Relaxed surfaces of NaBa2La4Zn16Si2Ni2 (I4/mmm)

Miller indices refer to the conventional cell with roughly a = 4.3 Å, c = 62.6 Å. A slab's termination, or an adsorbate's site, needn't be the most stable one. Unless it was free, the lattice is the bulk crystal's, which may come from another functional.

A (001) slab (2 Ba, 4 La, 1 Na, 2 Ni, 2 Si and 16 Zn atoms), relaxed in r2SCAN+rVV10 with the first 20 atoms held:
27
Lattice="4.2569 0 0 0 4.2569 0 0 0 44.5566" pbc="T T F"
Zn 0 0 12.101
La 2.128 2.128 13.373
Zn 0 0 14.599
Zn 2.128 0 15.958
Zn 0 2.128 15.958
Zn 2.128 2.128 17.336
La 0 0 18.577
Si 2.128 2.128 19.825
Ni 2.128 0 20.873
Ni 0 2.128 20.873
Si 0 0 21.92
La 2.128 2.128 23.169
Zn 0 0 24.41
Zn 2.128 0 25.788
Zn 0 2.128 25.788
Zn 2.128 2.128 27.147
La 0 0 28.373
Zn 2.128 2.128 29.645
Zn 2.128 0 30.996
Zn 0 2.128 30.996
Ba 0 0 7.928
Zn 2.128 2.128 9.371
Zn 2.128 0 10.747
Zn 0 2.128 10.747
Zn 0 0 32.337
Ba 2.128 2.128 33.872
Na 0 0 36.853

A (101) slab (6 Ba, 12 La, 3 Na, 6 Ni, 6 Si and 48 Zn atoms), relaxed in r2SCAN+rVV10 with the first 27 atoms held:
81
Lattice="4.2569 0 0 -2.1284 31.6392 0 0 0 28.1635" pbc="T T F"
Ba 0 2.518 12.147
Zn 2.128 5.362 12.339
Zn 0 6.71 12.43
Zn 0 9.202 12.598
Zn 2.128 10.557 12.689
La 0 13.171 12.866
Ni 2.128 15.462 13.02
Si 0 16.507 13.09
Zn 0 18.991 13.258
Zn 2.128 20.366 13.351
La 0 22.944 13.524
Zn 2.128 25.562 13.701
Zn 0 26.908 13.792
Na 0 31.21 14.082
Zn 2.128 3.872 14.372
Zn 0 5.219 14.463
La 2.128 7.836 14.639
Zn 0 10.414 14.813
Zn 2.128 11.789 14.906
Si 2.128 14.273 15.073
Ni 0 15.318 15.144
La 2.128 17.609 15.298
Zn 0 20.223 15.474
Zn 2.128 21.578 15.566
Zn 2.128 24.07 15.734
Zn 0 25.418 15.825
Ba 2.128 28.262 16.016
Ba 0 3.408 7.607
Zn 0 7.137 8.16
Zn 2.128 5.818 8.25
Zn 0 9.665 8.295
Zn 2.128 10.999 8.476
La 0 13.566 8.676
Si 0 16.722 8.941
Zn 0 19.268 8.961
Ni 2.128 15.828 9.168
Zn 2.128 20.661 9.184
La 0 23.064 9.242
Zn 2.128 25.575 9.319
Zn 0 26.755 9.279
Na 2.128 0.077 9.527
Zn 2.128 4.112 10.088
Zn 0 5.507 10.252
La 2.128 8.212 10.341
Zn 0 10.77 10.617
Zn 2.128 12.097 10.67
Ni 0 15.568 10.944
Si 2.128 14.488 10.953
La 2.128 17.927 11.04
Zn 0 20.544 11.278
Zn 2.128 21.882 11.338
Zn 2.128 24.312 11.457
Ba 2.128 28.406 11.533
Zn 0 25.626 11.597
Ba 0 2.374 16.631
Zn 2.128 5.154 16.566
Zn 0 6.468 16.706
Zn 0 8.898 16.826
Zn 2.128 10.236 16.885
La 0 12.853 17.124
Ni 2.128 15.213 17.219
Si 0 16.293 17.21
Zn 0 18.683 17.494
Zn 2.128 20.01 17.546
La 0 22.568 17.822
Zn 2.128 25.273 17.912
Zn 0 26.668 18.075
Na 0 30.703 18.637
Zn 0 5.205 18.845
Zn 2.128 4.025 18.884
La 2.128 7.717 18.922
Zn 0 10.119 18.979
Ni 0 14.952 18.996
Zn 2.128 11.512 19.203
Si 2.128 14.058 19.222
La 2.128 17.214 19.488
Zn 0 19.781 19.688
Zn 2.128 21.115 19.869
Zn 0 24.962 19.913
Zn 2.128 23.643 20.003
Ba 2.128 27.372 20.557

A (1 1 14) slab (10 Ba, 20 La, 5 Na, 10 Ni, 10 Si and 80 Zn atoms), relaxed in r2SCAN+rVV10 with the first 41 atoms held:
135
Lattice="6.0201 0 0 0 37.9536 0 0 0 28.0432" pbc="T T F"
La 0 22.708 11.926
Zn 1.505 25.725 12.131
Zn 4.515 25.725 12.131
Si 3.01 12.257 12.188
Zn 3.01 17.741 12.23
Ba 0 28.931 12.461
Zn 3.01 23.766 12.632
Zn 0 2.49 12.907
Ba 3.01 35.278 13.079
Zn 0 8.515 13.31
Zn 1.505 0.531 13.409
Zn 4.515 0.531 13.409
Si 0 13.999 13.351
La 3.01 3.548 13.613
Zn 0 20.017 13.749
Zn 1.505 6.533 13.796
Zn 4.515 6.533 13.796
Zn 0 36.526 13.912
La 3.01 9.547 13.999
Ni 1.505 12.292 14.022
Ni 4.515 12.292 14.022
La 3.01 15.037 14.044
Na 3.01 31.269 14.022
Zn 0 26.012 14.132
Zn 1.505 18.052 14.247
Zn 4.515 18.052 14.247
Zn 0 4.568 14.294
La 3.01 21.037 14.43
Zn 1.505 24.054 14.634
Zn 4.515 24.054 14.634
Si 0 10.586 14.692
Zn 0 16.07 14.734
Ba 3.01 27.26 14.965
Zn 0 22.095 15.136
Zn 3.01 0.819 15.411
Ba 0 33.607 15.582
Zn 3.01 6.844 15.813
Si 3.01 12.328 15.855
Zn 1.505 36.813 15.913
Zn 4.515 36.813 15.913
La 0 1.877 16.117
Ba 3.01 0.964 7.945
Zn 0 5.806 8.102
Zn 1.676 4.006 8.42
Zn 4.344 4.006 8.42
La 3.01 6.986 8.542
Zn 0 11.679 8.548
Si 0 17.151 8.564
Zn 1.706 9.894 8.748
Zn 4.314 9.894 8.748
Zn 0 2.169 8.794
La 3.01 13.051 9.031
La 3.01 18.148 8.951
Zn 0 22.996 8.954
Zn 0 8.064 9.12
Na 3.01 34.628 9.055
Zn 0 28.793 9.207
Zn 1.713 21.188 9.311
Zn 4.307 21.188 9.311
Ni 1.278 15.501 9.417
Ni 4.742 15.501 9.417
La 3.01 24.245 9.359
Ba 3.01 30.351 9.539
Zn 0 19.345 9.594
Zn 1.722 27.12 9.753
Zn 4.298 27.12 9.753
Si 0 13.733 9.945
Zn 0 25.332 10.012
Zn 3.01 4.207 10.529
Ba 0 37.063 10.531
Zn 1.471 2.239 10.851
Zn 4.549 2.239 10.851
Zn 3.01 10.189 10.887
Si 3.01 15.674 10.9
La 0 5.287 11.173
Zn 1.475 8.207 11.209
Zn 4.545 8.207 11.209
Na 0 32.929 11.219
Zn 3.01 0.307 11.362
Zn 3.01 21.714 11.381
La 0 11.163 11.563
Ni 1.603 13.94 11.591
Ni 4.417 13.94 11.591
La 0 16.734 11.692
Zn 1.513 19.699 11.668
Zn 4.507 19.699 11.668
Zn 3.01 6.297 11.775
Zn 3.01 27.821 11.782
Zn 3.01 18.287 16.268
Zn 3.01 34.718 16.261
Zn 1.513 4.885 16.376
Zn 4.507 4.885 16.376
La 0 7.851 16.351
Ni 1.603 10.644 16.452
Ni 4.417 10.644 16.452
La 0 13.422 16.48
Zn 3.01 2.871 16.662
Zn 3.01 24.278 16.681
Zn 1.475 16.378 16.835
Zn 4.545 16.378 16.835
Na 0 29.61 16.824
La 0 19.298 16.87
Si 3.01 8.911 17.143
Zn 3.01 14.396 17.157
Zn 1.471 22.346 17.192
Zn 4.549 22.346 17.192
Zn 3.01 20.378 17.514
Ba 0 25.476 17.512
Zn 0 37.206 18.031
Si 0 10.852 18.099
Zn 1.722 35.419 18.29
Zn 4.298 35.419 18.29
Zn 0 5.24 18.45
Ba 3.01 32.187 18.504
Ni 1.278 9.084 18.626
Ni 4.742 9.084 18.626
La 3.01 0.34 18.684
Zn 1.713 3.397 18.732
Zn 4.307 3.397 18.732
Zn 0 33.746 18.837
Zn 0 16.521 18.923
La 3.01 11.534 19.012
Na 3.01 27.911 18.988
Zn 0 1.589 19.09
La 3.01 6.437 19.093
Zn 0 22.416 19.249
Zn 1.706 14.691 19.295
Zn 4.314 14.691 19.295
Si 0 7.434 19.479
Zn 0 12.906 19.495
La 3.01 17.599 19.501
Zn 1.676 20.579 19.623
Zn 4.344 20.579 19.623
Zn 0 18.779 19.941
Ba 3.01 23.621 20.099

A (114) slab (8 Ba, 16 La, 4 Na, 8 Ni, 8 Si and 64 Zn atoms), relaxed in r2SCAN+rVV10 with the first 37 atoms held:
108
Lattice="6.0201 0 0 3.0101 32.1365 0 0 0 27.4309" pbc="T T F"
Zn 6.02 17.851 11.519
Zn 6.02 2.543 11.664
Zn 3.01 20.539 12.032
Zn 3.01 5.196 12.17
Ni 1.505 14.095 12.335
Ni 4.515 14.095 12.335
La 6.02 21.744 12.262
La 6.02 6.446 12.409
Zn 3.01 22.993 12.5
Zn 3.01 7.65 12.638
Zn 6.02 25.646 13.006
Zn 6.02 10.338 13.151
Zn 4.515 18.923 13.256
Zn 7.525 18.923 13.256
Ba 3.01 27.12 13.287
Zn 1.505 3.587 13.396
Zn 4.515 3.587 13.396
La 3.01 11.558 13.384
Si 6.02 12.784 13.617
Na 6.02 29.881 13.814
Si 3.01 14.842 14.01
La 6.02 16.068 14.244
Zn 4.515 24.038 14.232
Zn 7.525 24.038 14.232
Ba 6.02 0.506 14.34
Zn 1.505 8.702 14.371
Zn 4.515 8.702 14.371
Zn 3.01 17.287 14.476
Zn 3.01 1.98 14.621
Zn 6.02 19.975 14.989
Zn 6.02 4.632 15.127
La 3.01 21.18 15.219
Ni 1.505 13.531 15.292
Ni 4.515 13.531 15.292
La 3.01 5.882 15.365
Zn 6.02 22.429 15.457
Zn 6.02 7.086 15.595
Na 6.02 31.442 7.73
Ba 6.02 2.251 8.157
Si 3.01 16.095 8.353
La 6.02 17.145 8.442
Zn 3.01 18.51 8.603
Zn 4.371 24.892 8.585
Zn 7.67 24.892 8.585
Zn 3.01 3.572 8.696
Zn 1.333 9.736 8.805
Zn 4.688 9.736 8.805
Zn 6.02 5.513 8.997
Zn 6.02 20.815 8.984
La 3.01 21.989 9.178
La 3.01 6.838 9.369
Zn 6.02 23.261 9.429
Zn 6.02 7.848 9.636
Ni 1.74 14.808 9.74
Ni 4.28 14.808 9.74
Zn 3.01 26.309 10.109
Ba 6.02 27.671 10.05
Zn 3.01 10.901 10.199
La 6.02 12.356 10.331
Na 3.01 30.514 10.31
Zn 4.512 19.44 10.353
Zn 7.528 19.44 10.353
Zn 1.457 4.183 10.522
Zn 4.563 4.183 10.522
Si 3.01 13.266 10.812
Si 6.02 15.429 11.096
Zn 4.559 24.527 11.23
Zn 7.481 24.527 11.23
Ba 3.01 1.087 11.288
Zn 1.446 9.208 11.395
Zn 4.574 9.208 11.395
La 3.01 16.685 11.44
Zn 3.01 25.225 15.982
Zn 3.01 9.783 16.066
La 6.02 10.944 16.185
Zn 4.453 18.419 16.232
Zn 7.587 18.419 16.232
Ba 6.02 26.566 16.339
Zn 1.555 3.102 16.396
Zn 4.465 3.102 16.396
Si 3.01 12.198 16.529
Si 6.02 14.361 16.816
Na 3.01 29.289 16.886
Zn 4.442 23.494 17.057
Zn 7.599 23.494 17.057
Zn 1.514 8.191 17.259
Zn 4.507 8.191 17.259
La 3.01 15.274 17.297
Zn 6.02 16.726 17.427
Zn 6.02 1.338 17.515
Ba 6.02 32.121 17.601
Ni 1.271 12.819 17.886
Ni 4.75 12.819 17.886
Zn 3.01 19.788 17.995
Zn 3.01 4.363 18.198
La 6.02 20.812 18.241
La 6.02 5.654 18.448
Zn 3.01 6.812 18.637
Zn 3.01 22.138 18.596
Zn 4.348 17.902 18.821
Zn 7.692 17.902 18.821
Zn 6.02 24.056 18.882
Zn 6.02 9.114 19.005
Zn 1.347 2.755 19.056
Zn 4.673 2.755 19.056
La 3.01 10.474 19.174
Si 6.02 11.526 19.268
Ba 3.01 25.373 19.464

A (1 1 12) slab (10 Ba, 20 La, 5 Na, 10 Ni, 10 Si and 80 Zn atoms), relaxed in r2SCAN+rVV10 with the first 42 atoms held:
135
Lattice="6.0201 0 0 3.0101 36.3688 0 0 0 28.3918" pbc="T T F"
Si 3.01 35.707 12.134
Zn 3.01 23.669 12.182
Zn 3.01 29.676 12.151
Na 6.02 18.431 12.654
Zn 3.01 13.194 13.125
Si 3.01 1.156 13.174
Zn 3.01 7.187 13.157
Zn 6.02 26.012 13.523
Zn 6.02 32.051 13.51
La 6.02 2.24 13.794
Zn 1.505 5.261 13.788
Zn 4.515 5.261 13.788
La 6.02 8.252 13.765
Zn 1.505 11.276 13.762
Zn 4.515 11.276 13.762
Ba 6.02 14.497 13.871
Ba 3.01 20.871 14.05
Ni 4.515 35.868 13.96
Ni 7.525 35.868 13.96
Zn 4.515 30.107 14.132
Zn 7.525 30.107 14.132
La 3.01 33.128 14.126
Zn 4.515 24.092 14.159
Zn 7.525 24.092 14.159
La 3.01 27.117 14.155
Zn 3.01 3.317 14.41
Zn 3.01 9.356 14.397
Si 6.02 34.212 14.746
Zn 6.02 22.174 14.795
Zn 6.02 28.181 14.764
Na 3.01 16.937 15.266
Zn 6.02 11.7 15.738
Zn 6.02 5.693 15.769
Si 3.01 36.03 15.787
Zn 3.01 24.518 16.136
Zn 3.01 30.556 16.123
La 3.01 0.745 16.406
Zn 1.505 3.766 16.401
Zn 4.515 3.766 16.401
La 3.01 6.757 16.378
Zn 1.505 9.781 16.374
Zn 4.515 9.781 16.374
Zn 3.011 15.76 8.038
Si 3.009 4 8.196
Zn 3.01 9.867 8.206
Ba 6.021 17.323 8.225
La 6.02 5.019 8.499
La 6.02 11.172 8.463
Zn 6.02 28.986 8.511
Zn 1.289 14.097 8.629
Zn 4.732 14.098 8.63
Zn 6.02 34.887 8.555
Zn 1.295 8.099 8.706
Zn 4.725 8.098 8.705
Ba 3.008 24.119 8.706
Zn 4.348 27.199 8.93
Zn 7.69 27.198 8.933
La 3.01 30.182 8.872
Zn 4.318 33.105 8.872
Zn 7.723 33.106 8.872
La 3.01 36.295 8.943
Zn 3.011 12.305 8.955
Zn 3.01 6.268 9.054
Ni 1.733 2.409 9.162
Ni 4.287 2.41 9.162
Zn 6.02 31.303 9.39
Zn 6.019 25.389 9.476
Si 3.01 0.674 9.806
Na 3.003 19.933 9.938
Si 6.02 2.69 10.624
Zn 6.022 14.941 10.623
Zn 6.02 8.853 10.715
Zn 1.531 12.867 11.015
Zn 4.491 12.868 11.014
Zn 3.01 27.517 11.019
Zn 3.01 33.549 10.98
Zn 1.489 6.806 11.09
Zn 4.532 6.806 11.091
La 3.01 9.877 11.227
La 3.009 3.799 11.336
Ba 3.014 16.125 11.283
Ni 1.396 0.99 11.424
Ni 4.624 0.99 11.423
Ba 6.017 22.406 11.382
Zn 4.535 25.569 11.518
Zn 7.505 25.57 11.516
Zn 4.525 31.575 11.456
Zn 7.516 31.575 11.455
La 6.019 28.655 11.601
La 6.02 34.573 11.588
Zn 6.02 4.879 11.794
Zn 6.02 11.027 11.791
Ni 4.41 34.379 16.508
Ni 7.63 34.379 16.508
Ba 3.013 12.961 16.559
Ba 6.018 19.281 16.636
La 6.021 31.588 16.593
La 6.02 25.544 16.695
Zn 4.513 28.626 16.82
Zn 7.528 28.627 16.821
Zn 6.02 7.841 16.938
Zn 4.487 22.582 16.868
Zn 7.553 22.584 16.867
Zn 6.021 1.816 16.955
Zn 3.01 26.637 17.24
Zn 3.01 20.465 17.289
Si 3.01 32.691 17.313
Si 6.02 34.671 18.141
Na 6.023 15.327 18.308
Zn 3.01 9.887 18.419
Zn 3.01 3.969 18.47
Ni 4.737 32.954 18.787
Ni 7.304 32.955 18.787
Zn 6.021 23.108 18.909
Zn 6.02 29.124 18.872
La 6.02 5.097 19.023
Zn 1.34 8.058 19.049
La 3.01 35.424 19.006
Zn 1.3 2.187 19.091
Zn 4.72 2.188 19.091
Zn 4.681 8.058 19.05
Ba 6.02 11.159 19.214
Zn 4.298 21.329 19.265
Zn 7.745 21.331 19.265
Zn 4.315 27.303 19.253
Zn 7.727 27.302 19.252
Zn 3.01 0.432 19.433
Zn 3.01 6.253 19.429
La 3.01 30.352 19.43
La 3.012 24.247 19.457
Ba 3.013 18.091 19.698
Zn 6.021 25.524 19.716
Si 6.021 31.377 19.753
Zn 6.023 19.672 19.866
Na 3.012 13.838 20.472

A (103) slab (6 Ba, 12 La, 3 Na, 6 Ni, 6 Si and 48 Zn atoms), relaxed in r2SCAN+rVV10 with the first 39 atoms held:
81
Lattice="4.2569 0 0 -2.1284 32.2069 0 0 0 30.78" pbc="T T F"
Zn 0 3.439 12.34
Si 0 14.809 12.468
Ba 2.128 26.92 12.746
La 2.128 6.01 12.86
Zn 0 17.25 12.962
Zn 2.128 18.6 13.235
Zn 0 8.543 13.372
Zn 2.128 9.893 13.646
La 0 21.133 13.748
Ba 0 0.223 13.861
Si 2.128 12.334 14.139
Ni 0 13.361 14.347
Zn 2.128 23.704 14.268
Zn 2.128 3.017 14.426
Zn 0 25.027 14.535
Zn 0 4.341 14.694
La 2.128 15.611 14.802
Zn 0 6.789 15.189
Zn 0 18.178 15.321
Na 0 29.253 15.39
Zn 2.128 8.121 15.459
Zn 2.128 19.51 15.591
La 0 10.688 15.978
Zn 2.128 21.958 16.086
Zn 2.128 1.272 16.245
Ni 2.128 12.939 16.433
Zn 0 23.282 16.354
Zn 0 2.595 16.512
Si 0 13.965 16.641
Ba 2.128 26.076 16.919
La 2.128 5.166 17.032
Zn 0 16.406 17.134
Zn 2.128 17.756 17.408
Zn 0 7.699 17.545
Zn 2.128 9.05 17.818
La 0 20.289 17.92
Ba 2.128 31.586 18.033
Si 2.128 11.49 18.312
Zn 2.128 22.86 18.44
Zn 2.128 3.674 7.724
Zn 0 4.763 8.045
La 2.128 7.115 8.681
Zn 0 9.389 9.282
Ba 0 1.494 9.397
Zn 2.128 10.762 9.413
Si 2.128 13.219 10.037
Zn 2.128 3.99 10.273
Ni 0 14 10.42
Zn 0 5.269 10.49
La 2.128 16.34 10.633
Zn 0 7.633 11.034
Na 0 30.398 11.13
Zn 0 18.943 11.196
Zn 2.128 8.928 11.335
Zn 2.128 20.302 11.346
La 0 11.5 11.783
Zn 2.128 22.768 11.868
Zn 2.128 2.113 11.993
Ni 2.128 13.787 12.302
Zn 0 24.08 12.269
Zn 2.128 2.219 18.511
Ni 0 12.512 18.478
Zn 0 24.186 18.787
Zn 0 3.531 18.912
La 2.128 14.799 18.997
Zn 0 5.997 19.434
Zn 0 17.371 19.445
Zn 2.128 7.356 19.584
Zn 2.128 18.666 19.746
Na 0 28.108 19.65
La 0 9.96 20.147
Zn 2.128 21.03 20.29
Ni 2.128 12.299 20.36
Zn 0 22.309 20.507
Si 0 13.08 20.743
Zn 0 15.537 21.367
Ba 2.128 24.805 21.383
Zn 2.128 16.91 21.498
La 0 19.184 22.099
Zn 2.128 21.536 22.735
Zn 0 22.625 23.056

A (110) slab (8 Ba, 16 La, 4 Na, 8 Ni, 8 Si and 64 Zn atoms), relaxed in r2SCAN+rVV10 with the first 44 atoms held:
108
Lattice="6.0201 0 0 -3.0101 31.5675 0 0 0 27.8403" pbc="T T F"
Na 0 0 12.415
Ba 3.01 2.811 12.415
Zn 0 4.311 12.415
Zn 3.01 7.012 12.415
La 0 8.284 12.415
Zn 3.01 9.51 12.415
Zn 0 12.247 12.415
La 3.01 13.488 12.415
Si 0 14.736 12.415
Si 3.01 16.831 12.415
La 0 18.08 12.415
Zn 3.01 19.321 12.415
Zn 0 22.058 12.415
La 3.01 23.284 12.415
Zn 0 24.556 12.415
Zn 3.01 27.256 12.415
Ba 0 28.757 12.415
Zn 1.505 5.661 13.92
Zn 4.515 5.661 13.92
Zn 1.505 10.868 13.92
Zn 4.515 10.868 13.92
Ni -1.505 15.784 13.92
Ni 1.505 15.784 13.92
Zn -1.505 20.699 13.92
Zn 1.505 20.699 13.92
Zn -1.505 25.907 13.92
Zn 1.505 25.907 13.92
Na 3.01 0 15.425
Ba 0 2.811 15.425
Zn 3.01 4.311 15.425
Zn 0 7.012 15.425
La 3.01 8.284 15.425
Zn 0 9.51 15.425
Zn 3.01 12.247 15.425
La 0 13.488 15.425
Si 3.01 14.736 15.425
Si 0 16.831 15.425
La 3.01 18.08 15.425
Zn 0 19.321 15.425
Zn 3.01 22.058 15.425
La 0 23.284 15.425
Zn 3.01 24.556 15.425
Zn 0 27.256 15.425
Ba 3.01 28.757 15.425
Zn 1.294 11.024 8.332
Zn 4.726 11.024 8.332
Ba 3.01 28.073 9.035
Ba 0 3.331 9.093
La 0 13.969 9.249
Zn 3.01 24.513 9.229
Na 3.01 0.014 9.302
Zn 3.01 4.827 9.289
Zn 0 6.779 9.277
Zn 3.01 22.02 9.349
Zn 0 26.462 9.267
La 3.01 8.168 9.351
Zn 0 9.209 9.408
Zn 3.01 12.474 9.362
La 3.01 18.002 9.405
La 0 23.145 9.388
Zn 0 19.495 9.479
Si 0 17.069 9.556
Si 3.01 14.863 9.724
Zn 1.49 10.861 10.895
Zn 4.53 10.861 10.895
Zn -1.577 20.736 10.919
Zn 1.577 20.736 10.919
Zn 1.46 5.704 10.992
Zn 4.56 5.704 10.992
Ni -1.38 15.883 11.019
Ni 1.38 15.883 11.019
Zn -1.615 25.773 10.972
Zn 1.615 25.773 10.972
Zn 1.519 10.864 16.848
Zn 4.502 10.864 16.848
Ni -1.39 15.696 16.792
Ni 1.39 15.696 16.792
Zn -1.498 20.688 16.926
Zn 1.498 20.688 16.926
Zn -1.572 25.932 16.938
Zn 1.572 25.932 16.938
Zn 1.549 5.736 16.954
Zn 4.471 5.736 16.954
Si 3.01 16.731 18.116
Si 0 14.541 18.346
Na 0 0.006 18.366
Zn 0 4.218 18.38
Zn 0 12.063 18.39
Zn 3.01 19.189 18.438
Zn 0 22.238 18.372
Zn 3.01 27.535 18.42
Zn 3.01 7.27 18.502
La 0 8.626 18.503
Zn 3.01 9.742 18.453
La 3.01 13.362 18.462
La 3.01 23.222 18.519
Zn 0 24.657 18.503
La 0 17.736 18.563
Ba 3.01 2.938 18.708
Ba 0 28.723 18.651
Ni 1.697 15.542 19.439
Ni 4.323 15.542 19.439
Zn -1.306 20.546 19.603
Zn 1.306 20.546 19.603
Zn 1.328 5.895 19.66
Zn 4.692 5.895 19.66
Zn -1.707 25.905 19.752
Zn 1.707 25.905 19.752

A (1 1 12) slab (10 Ba, 20 La, 5 Na, 10 Ni, 10 Si and 80 Zn atoms), relaxed in r2SCAN+rVV10 with the first 53 atoms held:
135
Lattice="6.0201 0 0 3.0101 36.3688 0 0 0 29.7639" pbc="T T F"
Zn 6.02 26.647 12.741
Si 6.02 14.609 12.789
Zn 6.02 20.64 12.772
Zn 6.02 3.097 13.139
Zn 6.02 9.135 13.125
La 3.01 15.693 13.409
Zn 4.515 18.714 13.404
Zn 7.525 18.714 13.404
La 3.01 21.705 13.381
Zn 4.515 24.729 13.377
Zn 7.525 24.729 13.377
Ba 3.01 27.95 13.486
Ni 1.505 12.953 13.576
Ni 4.515 12.953 13.576
Zn 1.505 7.191 13.747
Zn 4.515 7.191 13.747
La 3.01 10.213 13.742
Ba 6.02 34.324 13.665
Zn 1.505 1.177 13.774
Zn 4.515 1.177 13.774
La 3.01 4.201 13.77
Zn 6.02 16.77 14.026
Zn 6.02 22.809 14.013
Zn 6.02 5.265 14.379
Si 6.02 11.296 14.362
Zn 3.01 35.627 14.41
Na 6.02 30.39 14.882
Si 3.01 13.115 15.402
Zn 3.01 19.146 15.385
Zn 3.01 25.153 15.354
Zn 3.01 7.64 15.738
Zn 3.01 1.602 15.751
La 6.02 14.198 16.022
Zn 1.505 17.219 16.017
Zn 4.515 17.219 16.017
La 6.02 20.21 15.994
Zn 4.515 23.234 15.99
Zn 7.525 23.234 15.99
Ba 6.02 26.455 16.099
Ni 1.505 11.458 16.188
Ni 4.515 11.458 16.188
Ba 3.01 32.83 16.278
La 6.02 2.706 16.383
Zn 1.505 5.697 16.36
Zn 4.515 5.697 16.36
La 6.02 8.718 16.355
Zn 4.515 36.051 16.387
Zn 7.525 36.051 16.387
Zn 3.01 15.276 16.639
Zn 3.01 21.314 16.625
Zn 3.01 3.77 16.992
Si 3.01 9.801 16.974
Zn 6.02 34.132 17.023
Zn 6.019 6.391 8.121
Zn 6.02 12.278 8.069
Ba 3.008 1.493 8.282
Zn 1.691 10.497 8.339
Zn 4.329 10.497 8.34
Zn 1.667 4.576 8.442
Zn 4.35 4.576 8.439
La 3.01 7.545 8.545
La 3.011 13.563 8.628
Zn 6.02 8.682 9.035
Zn 6.018 2.747 9.077
Si 6.021 14.171 9.493
Na 6.015 33.493 9.681
Zn 3.009 27.709 10.229
Si 3.011 16.044 10.405
Zn 3.007 21.88 10.374
Zn 3.01 10.537 10.514
Ba 6.019 29.229 10.48
Zn 3.01 4.615 10.566
La 6.019 17.038 10.645
La 6.016 23.102 10.714
Zn 4.681 20.064 10.793
Zn 7.357 20.062 10.793
Zn 4.695 25.996 10.768
Zn 7.342 25.995 10.766
Ba 3.009 35.965 10.987
Zn 1.471 2.708 11.135
Zn 4.547 2.706 11.137
Zn 1.459 8.64 11.14
Zn 4.56 8.64 11.141
Ni 1.633 14.339 11.141
Ni 4.388 14.339 11.139
La 6.018 5.752 11.17
La 6.019 11.606 11.176
Zn 3.009 18.249 11.338
Zn 3.008 24.235 11.301
Zn 3.009 0.807 11.736
Zn 3.01 6.765 11.74
Si 3.01 12.646 11.805
Na 3.012 31.875 11.961
Na 3.007 28.922 17.784
Si 6.02 11.764 17.944
Zn 6.02 17.617 18.009
Zn 6.021 23.623 18.016
Zn 6.021 6.122 18.406
Zn 6.022 0.127 18.452
Ni 1.372 10.085 18.619
Ni 4.647 10.085 18.619
La 3.01 12.813 18.572
La 3.012 18.681 18.566
Zn 4.494 21.722 18.641
Zn 7.547 21.721 18.642
Zn 1.56 15.779 18.683
Zn 4.46 15.779 18.682
Ba 3.011 24.855 18.759
Zn 1.649 4.273 18.983
Zn 4.373 4.271 18.983
La 3.011 7.279 19.028
Zn 4.704 34.749 19.017
Zn 7.338 34.748 19.015
La 3.013 1.267 19.052
Zn 6.02 19.784 19.125
Zn 6.02 13.869 19.186
Ba 6.02 31.538 19.289
Zn 6.023 2.449 19.396
Si 6.019 8.374 19.459
Zn 3.01 33.043 19.538
Na 6.026 27.339 20.066
Si 3.009 10.342 20.27
Zn 3.01 21.888 20.684
Zn 3.009 15.988 20.773
Ni 1.637 8.768 20.955
Ni 4.383 8.769 20.955
La 6.02 11.064 21.202
Zn 4.692 20.083 21.225
Zn 7.348 20.083 21.224
Zn 1.311 14.188 21.324
Zn 4.707 14.188 21.322
La 6.019 17.094 21.251
Ba 6.02 23.154 21.469
Zn 3.01 12.407 21.614
Zn 3.009 18.305 21.64
